Relaxed crystal structures

Sr2RhTaO6 (I4/m), relaxed in r2SCANh:
{"group": "I4/m", "cell": {"a": 5.58, "c": 7.98}, "sites": [["Sr", "4d", 0, 0.5, 0.25], ["Rh", "2a", 0, 0, 0], ["Ta", "2b", 0, 0, 0.5], ["O", "4e", 0, 0, 0.2534], ["O", "8h", 0.2168, 0.2903, 0]]}

Sr16GaRh7Ta8O48 (I4/m), relaxed in r2SCANh:
{"group": "I4/m", "cell": {"a": 11.153, "c": 15.94}, "sites": [["Sr", "16i", 0.0003, 0.25, 0.1249], ["Sr", "16i", 0.0003, 0.7505, 0.3754], ["Ga", "2a", 0, 0, 0], ["Rh", "2b", 0, 0, 0.5], ["Rh", "4c", 0, 0.5, 0], ["Rh", "8f", 0.25, 0.25, 0.25], ["Ta", "4d", 0, 0.5, 0.25], ["Ta", "4e", 0, 0, 0.2492], ["Ta", "8h", 0.2488, 0.7508, 0], ["O", "4e", 0, 0, 0.1249], ["O", "4e", 0, 0, 0.3731], ["O", "8g", 0, 0.5, 0.1266], ["O", "8h", 0.1085, 0.1406, 0], ["O", "8h", 0.1091, 0.6442, 0], ["O", "8h", 0.1434, 0.3897, 0], ["O", "8h", 0.3558, 0.6099, 0], ["O", "16i", 0.1046, 0.3581, 0.2502], ["O", "16i", 0.1048, 0.8584, 0.2496], ["O", "16i", 0.2492, 0.2495, 0.1233]]}

Sr16LuRh7Ta8O48 (I4/m), relaxed in r2SCANh:
{"group": "I4/m", "cell": {"a": 11.199, "c": 16.052}, "sites": [["Sr", "16i", 0.0006, 0.2546, 0.1284], ["Sr", "16i", 0.0015, 0.7509, 0.3757], ["Lu", "2a", 0, 0, 0], ["Rh", "2b", 0, 0, 0.5], ["Rh", "4c", 0, 0.5, 0], ["Rh", "8f", 0.25, 0.25, 0.25], ["Ta", "4d", 0, 0.5, 0.25], ["Ta", "4e", 0, 0, 0.2531], ["Ta", "8h", 0.2502, 0.7475, 0], ["O", "4e", 0, 0, 0.1321], ["O", "4e", 0, 0, 0.3752], ["O", "8g", 0, 0.5, 0.1269], ["O", "8h", 0.103, 0.839, 0], ["O", "8h", 0.1074, 0.3516, 0], ["O", "8h", 0.1511, 0.6008, 0], ["O", "8h", 0.3556, 0.3925, 0], ["O", "16i", 0.1059, 0.1408, 0.2521], ["O", "16i", 0.107, 0.6393, 0.251], ["O", "16i", 0.2496, 0.7499, 0.1233]]}

Sr16Rh8Ta7AsO48 (I4/m), relaxed in r2SCANh:
{"group": "I4/m", "cell": {"a": 11.116, "c": 15.942}, "sites": [["Sr", "16i", 0.0001, 0.2519, 0.125], ["Sr", "16i", 0.0008, 0.2461, 0.3759], ["Rh", "4d", 0, 0.5, 0.25], ["Rh", "4e", 0, 0, 0.2498], ["Rh", "8h", 0.252, 0.7472, 0], ["Ta", "2a", 0, 0, 0], ["Ta", "4c", 0, 0.5, 0], ["Ta", "8f", 0.25, 0.25, 0.25], ["As", "2b", 0, 0, 0.5], ["O", "4e", 0, 0, 0.1236], ["O", "4e", 0, 0, 0.3831], ["O", "8g", 0, 0.5, 0.1233], ["O", "8h", 0.106, 0.3586, 0], ["O", "8h", 0.1086, 0.8593, 0], ["O", "8h", 0.1415, 0.6051, 0], ["O", "8h", 0.3607, 0.4087, 0], ["O", "16i", 0.1071, 0.1461, 0.2489], ["O", "16i", 0.1072, 0.6464, 0.2506], ["O", "16i", 0.2479, 0.2491, 0.3735]]}

Sr16Rh8Ta7PO48 (I4/m), relaxed in r2SCANh:
{"group": "I4/m", "cell": {"a": 11.099, "c": 15.89}, "sites": [["Sr", "16i", 0.0002, 0.2428, 0.3781], ["Sr", "16i", 0.0003, 0.253, 0.1254], ["Rh", "4d", 0, 0.5, 0.25], ["Rh", "4e", 0, 0, 0.251], ["Rh", "8h", 0.2523, 0.7463, 0], ["Ta", "2a", 0, 0, 0], ["Ta", "4c", 0, 0.5, 0], ["Ta", "8f", 0.25, 0.25, 0.25], ["P", "2b", 0, 0, 0.5], ["O", "4e", 0, 0, 0.1243], ["O", "4e", 0, 0, 0.3885], ["O", "8g", 0, 0.5, 0.1233], ["O", "8h", 0.1088, 0.3608, 0], ["O", "8h", 0.111, 0.8607, 0], ["O", "8h", 0.1399, 0.6068, 0], ["O", "8h", 0.3716, 0.4088, 0], ["O", "16i", 0.1068, 0.1461, 0.2495], ["O", "16i", 0.1071, 0.6467, 0.2513], ["O", "16i", 0.2475, 0.2496, 0.3737]]}

Sr16ScRh7Ta8O48 (I4/m), relaxed in r2SCANh:
{"group": "I4/m", "cell": {"a": 11.179, "c": 15.997}, "sites": [["Sr", "16i", 0.0001, 0.2523, 0.1265], ["Sr", "16i", 0.0005, 0.7506, 0.3754], ["Sc", "2a", 0, 0, 0], ["Rh", "2b", 0, 0, 0.5], ["Rh", "4c", 0, 0.5, 0], ["Rh", "8f", 0.25, 0.25, 0.25], ["Ta", "4d", 0, 0.5, 0.25], ["Ta", "4e", 0, 0, 0.2512], ["Ta", "8h", 0.2501, 0.749, 0], ["O", "4e", 0, 0, 0.1286], ["O", "4e", 0, 0, 0.3742], ["O", "8g", 0, 0.5, 0.1268], ["O", "8h", 0.1063, 0.8489, 0], ["O", "8h", 0.1078, 0.3534, 0], ["O", "8h", 0.1476, 0.6053, 0], ["O", "8h", 0.3553, 0.3921, 0], ["O", "16i", 0.1054, 0.1411, 0.2507], ["O", "16i", 0.1058, 0.6405, 0.2506], ["O", "16i", 0.2497, 0.75, 0.1233]]}

Sr16InRh7Ta8O48 (I4/m), relaxed in r2SCANh:
{"group": "I4/m", "cell": {"a": 11.188, "c": 16.024}, "sites": [["Sr", "16i", 0.001, 0.2494, 0.3754], ["Sr", "16i", 0.0005, 0.7468, 0.1273], ["In", "2a", 0, 0, 0], ["Rh", "2b", 0, 0, 0.5], ["Rh", "4c", 0, 0.5, 0], ["Rh", "8f", 0.25, 0.25, 0.25], ["Ta", "4d", 0, 0.5, 0.25], ["Ta", "4e", 0, 0, 0.2522], ["Ta", "8h", 0.2503, 0.2519, 0], ["O", "4e", 0, 0, 0.1305], ["O", "4e", 0, 0, 0.3746], ["O", "8g", 0, 0.5, 0.1268], ["O", "8h", 0.1044, 0.1567, 0], ["O", "8h", 0.1075, 0.6476, 0], ["O", "8h", 0.1496, 0.3971, 0], ["O", "8h", 0.3552, 0.6075, 0], ["O", "16i", 0.1063, 0.36, 0.2507], ["O", "16i", 0.1055, 0.859, 0.2515], ["O", "16i", 0.2499, 0.75, 0.3767]]}

Sr16AlRh7Ta8O48 (I4/m), relaxed in r2SCANh:
{"group": "I4/m", "cell": {"a": 11.14, "c": 15.91}, "sites": [["Sr", "16i", 0.0006, 0.2491, 0.3758], ["Sr", "16i", 0.0006, 0.7504, 0.1244], ["Al", "2a", 0, 0, 0], ["Rh", "2b", 0, 0, 0.5], ["Rh", "4c", 0, 0.5, 0], ["Rh", "8f", 0.25, 0.25, 0.25], ["Ta", "4d", 0, 0.5, 0.25], ["Ta", "4e", 0, 0, 0.2479], ["Ta", "8h", 0.2474, 0.248, 0], ["O", "4e", 0, 0, 0.1226], ["O", "4e", 0, 0, 0.3726], ["O", "8g", 0, 0.5, 0.1266], ["O", "8h", 0.1092, 0.8652, 0], ["O", "8h", 0.1102, 0.3573, 0], ["O", "8h", 0.1407, 0.6132, 0], ["O", "8h", 0.3567, 0.3882, 0], ["O", "16i", 0.1041, 0.6425, 0.2504], ["O", "16i", 0.1045, 0.1418, 0.249], ["O", "16i", 0.2484, 0.7511, 0.1233]]}

Sr16Rh8Ta7SbO48 (I4/m), relaxed in r2SCANh:
{"group": "I4/m", "cell": {"a": 11.15, "c": 15.985}, "sites": [["Sr", "16i", 0.0002, 0.2505, 0.1248], ["Sr", "16i", 0.001, 0.7495, 0.3739], ["Rh", "4d", 0, 0.5, 0.25], ["Rh", "4e", 0, 0, 0.2487], ["Rh", "8h", 0.2506, 0.749, 0], ["Ta", "2a", 0, 0, 0], ["Ta", "4c", 0, 0.5, 0], ["Ta", "8f", 0.25, 0.25, 0.25], ["Sb", "2b", 0, 0, 0.5], ["O", "4e", 0, 0, 0.1229], ["O", "4e", 0, 0, 0.3771], ["O", "8g", 0, 0.5, 0.1233], ["O", "8h", 0.1037, 0.6427, 0], ["O", "8h", 0.1055, 0.142, 0], ["O", "8h", 0.1421, 0.3956, 0], ["O", "8h", 0.351, 0.5943, 0], ["O", "16i", 0.1088, 0.3553, 0.2497], ["O", "16i", 0.1087, 0.8552, 0.2487], ["O", "16i", 0.249, 0.2492, 0.3733]]}

Sr16Rh8Ta7NbO48 (I4/m), relaxed in r2SCANh:
{"group": "I4/m", "cell": {"a": 11.161, "c": 15.958}, "sites": [["Sr", "16i", 0, 0.2501, 0.125], ["Sr", "16i", 0.0001, 0.7503, 0.3752], ["Rh", "4d", 0, 0.5, 0.25], ["Rh", "4e", 0, 0, 0.2501], ["Rh", "8h", 0.2499, 0.7499, 0], ["Ta", "2a", 0, 0, 0], ["Ta", "4c", 0, 0.5, 0], ["Ta", "8f", 0.25, 0.25, 0.25], ["Nb", "2b", 0, 0, 0.5], ["O", "4e", 0, 0, 0.1233], ["O", "4e", 0, 0, 0.3766], ["O", "8g", 0, 0.5, 0.1233], ["O", "8h", 0.1051, 0.3585, 0], ["O", "8h", 0.1049, 0.8584, 0], ["O", "8h", 0.1415, 0.605, 0], ["O", "8h", 0.3591, 0.3942, 0], ["O", "16i", 0.1083, 0.1452, 0.2501], ["O", "16i", 0.1083, 0.6452, 0.2501], ["O", "16i", 0.2499, 0.2501, 0.3733]]}
